Relaxed point defects in Y7NaAg2Si6As4 (Cm)

Each is one defect in a periodic cell, named by the atoms that it adds and removes. Nearby atoms may have rearranged, and its site needn't be the most stable one. Unless it was free, the lattice is the bulk crystal's, which may come from another functional.

One Y vacancy (Ag8As16Na4Si24Y27), relaxed in r2SCAN:
79
Lattice="-4.2405 0 -13.5409 10.0254 8.247 6.7679 10.0254 -8.247 6.7679" pbc="T T T"
Si -3.491 0.004 -11.388
Y -1.086 -2.007 -10.835
Ag -2.813 0.022 -9.053
Na -0.052 0.005 -7.473
As 1.854 -2.107 -6.768
As 1.837 2.097 -6.784
Y 3.754 -4.136 -6.175
Y 3.734 -0.01 -6.167
Y 3.735 4.119 -6.175
Si 5.952 -6.263 -5.652
Si 5.961 6.254 -5.652
Si 5.977 -2.007 -5.635
Si 5.962 2.008 -5.634
Ag -1.388 0.001 -4.561
Si 6.591 0 -4.612
Ag 6.542 4.142 -4.566
Ag 6.508 -4.146 -4.539
Y 0.998 -2.092 -4.075
Y 8.92 -2.071 -4.07
Y 8.901 2.043 -4.085
Y 0.995 2.084 -4.079
As 2.922 -4.131 -3.456
As 2.898 4.135 -3.465
As 10.771 -4.097 -3.392
As 2.85 -0.004 -3.407
As 10.762 4.114 -3.397
Y 4.761 2.074 -2.762
Y 4.767 -2.075 -2.741
Ag 7.181 0.001 -2.254
Si 7.019 4.129 -2.183
Si 7.029 -4.119 -2.149
Si 7.649 -2.122 -1.153
Si 7.701 2.138 -1.183
Si 7.683 6.125 -1.181
Si 7.622 -6.108 -1.147
Y 9.906 -4.119 -0.664
Na 9.959 0.001 -0.66
Y 2.041 0.045 -0.62
Y 9.915 4.123 -0.626
As 3.997 2.003 -0.076
As 11.868 -2.1 -0.014
As 3.962 -2.016 -0.013
As 11.862 2.099 -0.013
Y 5.839 -4.113 0.617
Y 5.828 0.037 0.61
Y 13.742 0.003 0.597
Y 5.804 4.09 0.623
Si 8.081 -6.118 1.131
Si 8.11 -2.122 1.132
Si 8.074 2.126 1.131
Si 8.088 6.123 1.124
Si 8.69 -4.128 2.159
Ag 8.623 0.005 2.231
Si 8.71 4.126 2.15
Y 11.017 -2.075 2.692
Y 11.018 2.083 2.695
As 5.088 -0.049 3.311
As 12.879 0.003 3.373
Y 14.786 -2.066 4.025
Y 6.793 2.053 4.008
Y 14.803 2.062 4.03
Y 6.886 -2.08 4.051
Ag 9.277 -4.123 4.517
Ag 9.268 4.116 4.515
Si 9.136 0.001 4.609
Si 9.777 -6.255 5.6
Si 9.827 -1.998 5.598
Si 9.809 2 5.598
Si 9.806 6.247 5.592
Na 12.107 -4.17 6.121
Y 12.036 -0.001 6.141
Na 12.091 4.127 6.106
As 13.99 -2.028 6.752
As 13.988 2.021 6.753
Y 15.893 -0.004 7.346
As 15.045 0.007 10.074
Y 16.894 -2.05 10.792
Y 16.895 2.048 10.805
Si 19.15 -0.006 11.358
